Computed properties of Er2PdAg (P4/mmm)

This crystal was built from Sc2PdAg (P4/mmm; itself a constructed crystal) by replacing Sc by Lu, then replacing Lu by Er.

How was it computed?
The geometry is from PBEsol (our DFT code, 420 eV cutoff) under symmetry constraints. Values from the machine-learned potential MACE-MPA-0 follow a separate relaxation.

Computing times, on virtual CPUs of a shared Intel Xeon server
Method | k-points | One run
PBEsol (our DFT code) | 11×11×6 | 2 min on 2 CPUs
MACE-MPA-0 | n/a | under 1 s on 1 CPU
One run is the wall time to compute the 4-atom cell from scratch, at fixed geometry with those k-points, plus any analysis of its bands, orbitals and charges, which differs between methods.

PBEsol: Without U the 4f levels lie too near the Fermi level. The Fermi velocity is from interpolated bands, which at times puts it 10 to 20% too low. The density of states is a broadened average over interpolated bands, and can be 20% or more from the value at the Fermi level itself. Bulk Er2PdAg was computed with parallel spins. At its relaxed geometry under PBEsol, the lower of two antiparallel starts ends within 15 meV per magnetic atom, so the true order is left open.

Where are the atoms?
The crystal is tetragonal (P4/mmm). Its primitive cell in extended XYZ format, in Å:
4
Lattice="2.4798 0 2.4798 2.4798 0 -2.4798 0 7.0366 0" pbc="T T T"
Er 0 1.673 0
Er 0 5.363 0
Pd 2.48 0 0
Ag 2.48 3.518 0

What does the calculation predict?
Formation energy (eV/atom): PBEsol gives −0.626, MACE-MPA-0 gives −0.643
Spin moment per atom (μB): PBEsol gives 1.24
Volume per atom (Å³): PBEsol gives 21.64, MACE-MPA-0 gives 22.33
Bulk modulus (GPa): MACE-MPA-0 gives 73
Density of states at E_F (states/eV per atom): PBEsol gives 3.67
Mean Fermi velocity (10⁵ m/s): PBEsol gives 1.0

It has no band gap in PBEsol, and the states at the Fermi level are mainly Er f. All-electron LDA (VWN) in the program FLEUR has no result, as it didn't converge within the allowed steps. OFR2 in the program VASP has no result, as it failed a test of convergence.

What is known of its stability?
At 0 K, MACE-MPA-0 finds no imaginary vibration in a supercell of 16 atoms.